Relaxed structures: amorphous In86Mg14 oxide

A learned potential made each cell by melting and quenching, and DFT then relaxed it at 0 K.

A cell of the glass, with its volume free (In36Mg6O60), relaxed in r2SCAN+rVV10:
102
Lattice="10.9458 0 0 0 10.9458 0 0 0 10.9458" pbc="T T T"
O 0.252 1.356 0.282
O 5.625 8.814 0.309
O 2.979 10.483 0.307
In 7.081 1.85 0.451
In 1.362 5.863 0.453
O 10.328 6.616 0.487
In 4.64 4.009 0.741
In 3.518 8.466 0.849
In 0.886 10.453 0.848
Mg 9.371 4.855 0.857
O 7.66 6.363 0.913
O 5.473 0.528 0.983
O 0.426 4.034 1.018
O 8.176 9.532 1.064
O 3.001 2.618 1.623
In 9.2 7.857 1.651
O 6.212 3.241 1.942
O 2.242 7.086 1.856
O 8.274 1.344 1.993
O 4.819 5.666 2.017
In 6.308 9.693 2.087
In 3.694 0.659 2.242
O 10.634 9.461 2.29
In 0.913 2.68 2.602
O 4.113 9.532 2.651
O 1.626 0.414 2.773
O 9.008 4.708 2.807
In 6.962 5.887 2.849
In 9.316 10.937 3.032
Mg 8.55 2.882 3.088
In 3.033 5.642 3.182
O 6.177 7.879 3.308
O 8.748 7.217 3.543
O 10.236 1.972 3.662
O 1.204 4.521 3.756
In 5.489 3.056 3.905
O 7.52 10.164 3.859
In 0.978 9.581 4.028
O 4.791 1.098 4.09
In 10.238 5.868 4.27
O 0.665 7.513 4.445
O 3.821 4.117 4.53
In 4.531 8.531 4.461
O 6.459 4.8 4.609
Mg 7.582 8.296 4.713
O 7.719 2.353 4.815
O 3.53 6.771 4.832
O 10.374 10.575 5.057
In 6.732 0.502 5.318
O 2.651 9.542 5.279
In 2.08 3.836 5.666
In 9.739 1.624 5.753
O 5.35 9.906 5.853
In 3.756 0.306 6.042
Mg 7.71 3.938 6.045
O 9.258 5.161 5.977
In 5.005 5.666 6.032
O 6.133 7.449 6.067
In 1.868 7.437 6.158
O 8.782 8.203 6.21
O 0.271 2.869 6.386
O 2.804 2.022 6.545
O 1.231 5.479 6.617
O 8.331 0.343 6.752
O 5.639 1.639 6.792
In 9.809 9.73 7.071
O 6.637 4.961 7.339
In 7.87 6.775 7.316
O 3.733 4.541 7.355
O 3.614 7.359 7.411
O 0.6 8.424 7.541
In 10.54 4.591 7.637
In 5.201 8.719 7.717
Mg 1.323 1.856 7.815
O 8.525 2.865 7.846
O 0.166 0.314 8.144
In 4.414 2.763 8.056
O 3.524 10.271 8.098
Mg 7.118 1.163 8.191
In 1.636 9.805 8.704
O 9.132 5.779 8.768
In 3.056 5.895 8.811
O 6.059 10.388 8.764
O 6.691 7.68 8.901
O 0.385 3.141 9.025
O 9.243 8.979 9.008
In 7.499 4.246 9.147
O 2.938 1.764 9.277
O 1.038 5.998 9.318
In 10.512 7.45 9.413
In 9.795 1.845 9.633
O 5.773 2.157 9.581
In 4.493 0.295 9.927
O 8.132 0.683 9.885
In 7.528 9.522 9.987
O 5.742 4.83 10.097
O 3.841 7.168 10.239
O 0.984 8.865 10.432
O 2.944 4.535 10.545
In 1.731 2.816 10.661
O 8.552 3.373 10.744
In 5.927 6.805 10.691

A cell of the glass, with its volume free (In36Mg6O60), relaxed in r2SCAN+rVV10:
102
Lattice="11.0269 0 0 0 11.0269 0 0 0 11.0269" pbc="T T T"
O 7.717 2.331 0.056
O 7.334 5.34 0.066
In 3.269 4.36 0.208
O 6.462 8.531 0.209
O 9.183 7.797 0.365
In 1.491 1.027 0.689
Mg 0.387 5.731 0.691
O 5.015 3.416 1.005
O 1.079 7.508 1.11
O 4.422 6.037 1.216
In 5.016 9.823 1.203
In 8.197 0.616 1.263
In 8.747 3.812 1.297
O 3.31 8.761 1.619
In 10.566 8.807 1.615
O 1.935 5.019 1.788
O 3.499 0.379 1.92
In 7.701 8.094 1.883
O 0.691 10.503 2.096
O 1.314 2.276 2.338
O 8.801 9.949 2.328
In 4.746 1.899 2.367
In 2.855 6.841 2.444
O 9.321 1.944 2.473
O 6.569 0.897 2.735
O 10.041 4.902 2.653
In 5.531 4.958 2.697
O 6.025 9.103 2.92
O 7.342 3.844 2.989
O 7.085 6.506 3.051
In 0.828 4.044 3.31
In 2.554 10.04 3.308
O 9.851 7.835 3.352
In 0.001 1.077 3.457
O 4.393 3.415 3.72
O 4.442 6.414 4.005
O 2.068 8.034 4.031
In 7.951 2.043 4.113
In 8.49 5.332 4.156
Mg 9.176 9.501 4.317
Mg 6.088 10.654 4.263
O 1.915 5.244 4.641
In 6.063 7.741 4.609
O 1.464 0.205 4.739
O 4.19 10.381 4.656
In 0.255 7.282 4.799
O 9.515 0.433 4.956
O 0.231 2.773 4.995
O 7.379 9.402 5.211
In 3.326 3.799 5.448
O 6.717 1.124 5.584
O 8.365 3.524 5.588
O 10.009 5.803 5.561
In 3.12 6.811 5.669
O 7.35 6.442 5.758
O 10.095 8.677 5.918
In 3.224 0.264 6.215
In 0.19 0.865 6.43
In 10.258 3.892 6.498
O 4.882 7.605 6.485
O 5.255 4.099 6.56
Mg 8.933 7.243 6.578
O 1.412 7.475 6.654
In 8.086 10.77 6.694
O 3.087 2.275 6.823
In 6.842 2.793 7.001
O 2.957 5.186 7.213
In 6.092 5.829 7.333
O 1.61 10.707 7.414
In 0.303 9.071 7.659
O 9.913 10.618 7.802
O 10.748 2.315 7.867
O 4.419 10.749 7.875
O 8.034 1.457 8.068
Mg 3.966 3.65 8.145
O 10.692 4.971 8.242
In 5.105 8.83 8.19
In 1.439 6.166 8.34
O 6.985 9.838 8.299
O 7.451 4.436 8.379
O 9.185 7.429 8.481
O 5.379 2.266 8.84
O 6.475 7.222 8.805
Mg 9.692 0.985 9.193
O 0.888 7.963 9.302
In 3.624 0.826 9.431
In 6.728 0.622 9.454
In 8.878 5.625 9.487
In 0.456 3.357 9.62
O 4.659 4.887 9.602
O 3.967 7.999 9.739
In 8.141 8.731 9.745
O 1.622 5.121 10.149
O 2.574 2.528 10.173
In 6.306 3.658 10.238
O 2.211 10.656 10.384
O 8.492 10.764 10.409
In 5.481 6.7 10.573
O 10.818 1.667 10.653
In 2.253 8.624 10.716
O 5.227 0.254 10.792
O 10.064 4.558 10.864

A cell of the glass, with its volume free (In36Mg6O60), relaxed in r2SCAN+rVV10:
102
Lattice="10.9832 0 0 0 10.9832 0 0 0 10.9832" pbc="T T T"
O 0.055 9.093 0.046
O 10.012 6.032 0.132
O 1.916 6.21 0.102
In 2.831 2.194 0.247
In 5.205 4.836 0.158
O 8.2 8.058 0.255
O 7.016 10.564 0.261
O 7.138 5.501 0.496
O 9.556 3.192 0.581
In 3.254 7.749 0.677
O 1.428 3.518 0.952
Mg 6.357 1.277 1.103
O 2.035 0.217 1.193
O 4.843 9.124 1.196
O 4.197 6.116 1.537
O 4.105 3.4 1.566
In 7.897 3.891 1.678
Mg 8.874 6.775 1.717
In 6.886 8.901 1.773
In 9.854 1.454 1.902
In 0.483 9.471 2.048
In 2.47 4.844 2.093
O 2.241 8.488 2.415
In 3.665 10.442 2.411
O 7.83 1.874 2.458
O 5.189 0.9 2.729
O 7.19 7.156 2.89
O 9.97 8.143 2.862
O 9.286 5.145 3.01
O 6.407 4.381 3.1
O 7.654 10.115 3.208
O 0.05 2.46 3.297
In 5.298 6.246 3.344
O 10.55 10.842 3.255
In 4.8 2.945 3.463
O 1.038 5.193 3.631
O 4.516 8.197 3.821
O 3.748 4.86 4.008
In 10.831 6.818 4.104
In 6.856 0.727 4.196
O 2.566 10.551 4.182
In 1.16 1.121 4.281
Mg 10.52 3.934 4.334
Mg 9.16 9.549 4.266
In 7.893 5.371 4.553
Mg 2.76 8.582 4.57
O 3.251 2.169 4.876
O 6.137 2.499 5.188
O 1.509 7.257 5.338
In 2.273 5.264 5.446
O 6.242 6.14 5.406
In 5.761 8.395 5.412
O 5.46 10.607 5.627
O 8.949 3.89 5.668
O 9.515 6.435 5.693
O 7.645 9.008 5.779
O 8.297 0.728 5.912
O 10.317 9.244 5.903
In 3.454 0.272 6.126
O 0.657 4.052 6.171
O 1.056 0.968 6.368
In 4.48 3.117 6.389
O 2.78 9.373 6.616
O 4.479 7.353 6.686
In 7.786 2.666 6.798
In 0.926 8.444 7.039
In 10.116 0.05 7.119
O 3.412 4.758 7.108
In 8.778 7.958 7.104
In 6.899 10.595 7.261
In 10.125 4.98 7.357
In 5.638 5.871 7.542
O 4.101 1.539 7.671
O 6.064 3.813 7.667
In 0.99 2.526 7.839
O 9.905 1.948 8.023
O 7.34 6.872 8.193
O 10.179 6.959 8.317
In 3.736 8.34 8.284
O 8.611 9.816 8.304
O 5.448 9.609 8.42
O 0.377 9.891 8.443
O 7.163 1.401 8.454
O 1.891 7.198 8.467
O 8.74 4.28 8.777
O 0.75 4.364 8.974
In 2.695 5.272 9.107
In 5.398 2.313 9.216
O 1.734 1.551 9.53
O 4.556 6.372 9.491
In 8.732 2.32 9.806
O 3.907 3.697 9.9
In 8.285 6.122 9.854
In 0.373 7.262 10.053
O 3.084 9.257 10.112
In 1.309 10.625 10.124
In 5.134 10.152 10.334
In 8.872 9.824 10.381
O 4.637 1.09 10.821
O 9.805 0.619 10.902
O 6.785 2.832 10.868
Mg 0.034 4.326 10.919

A cell of the glass, with its volume free (In36Mg6O60), relaxed in r2SCAN+rVV10:
102
Lattice="11.0403 0 0 0 11.0403 0 0 0 11.0403" pbc="T T T"
In 5.984 1.756 -0.001
In 9.07 1.126 0.139
In 2.113 0.979 0.152
In 0.025 3.816 0.46
O 3.054 10.107 0.636
O 0.137 0.746 1.002
O 0.38 5.783 1.131
O 5.73 11.004 1.069
O 5.229 3.356 1.232
O 7.376 6.289 1.188
O 7.616 2.137 1.295
O 9.208 4.207 1.34
In 10.437 9.732 1.254
In 7.098 4.222 1.502
O 8.529 10.66 1.469
O 2.475 7.466 1.848
In 7.242 8.975 1.765
O 3.133 4.681 1.919
In 9.517 6.271 1.867
In 4.329 6.452 1.902
O 2.753 1.479 2.138
O 9.174 8.226 2.067
O 5.315 8.277 2.103
In 4.219 0.015 2.436
O 0.428 3.144 2.565
Mg 7.379 0.834 2.822
Mg 0.888 1.19 2.829
Mg 3.841 3.025 2.83
In 1.365 5.147 2.952
O 0.343 9.956 3.146
In 9.55 3.471 3.433
In 1.693 8.448 3.498
O 5.18 1.679 3.632
O 7.539 4.335 3.601
O 6.622 10.116 3.553
O 3.389 9.689 3.723
O 10.346 5.538 3.755
O 8.869 1.536 4.002
O 4.826 6.294 4.012
In 5.136 8.437 4.196
O 2.744 3.801 4.434
O 1.787 6.654 4.538
O 1.156 0.889 4.78
In 6.808 5.667 4.991
In 10.751 10.413 5.244
O 10.426 3.388 5.537
In 3.462 5.492 5.513
O 6.713 7.738 5.487
O 9.137 9.199 5.536
In 7.228 10.006 5.526
In 2.924 10.647 5.539
In 5.299 2.218 5.638
In 1.468 2.744 5.747
O 1.435 9.234 5.785
In 10.528 5.493 5.865
O 4.851 9.721 5.906
O 5.36 4.386 5.974
O 6.966 0.936 6.143
In 8.817 2.043 6.061
O 3.385 1.464 6.219
O 8.487 5.766 6.301
O 1.487 5.063 6.644
Mg 1.609 7.425 6.606
O 10.062 0.589 6.888
O 3.546 7.099 6.927
In 8.563 7.721 6.972
O 10.748 7.224 7.19
O 7.845 3.266 7.434
In 5.074 8.551 7.629
O 7.167 9.408 7.655
O 5.301 2.296 7.849
O 1.391 2.477 7.83
Mg 6.424 0.692 8.037
In 5.834 4.305 8.086
O 5.853 6.534 8.34
In 3.427 1.409 8.376
O 4.833 10.679 8.575
In 0.023 0.936 8.655
In 1.538 4.433 8.676
O 3.731 4.457 8.818
Mg 3.8 6.446 8.95
In 8.849 3.923 9.044
O 1.866 0.223 9.241
O 8.692 7.539 9.174
O 10.558 4.987 9.388
O 1.806 6.552 9.381
In 10.767 7.083 9.381
O 3.896 8.321 9.532
In 8.151 9.653 9.497
O 7.346 0.761 9.75
O 10.064 2.451 9.928
O 7.025 4.396 9.946
O 9.884 10.628 9.857
In 6.702 6.623 10.264
O 3.999 1.853 10.386
In 4.827 9.892 10.521
O 1.759 3.26 10.57
O 6.686 8.767 10.685
O 4.652 6.019 10.924
In 2.272 8.149 10.929
O 0.247 8.471 10.864
In 3.713 4.048 10.953
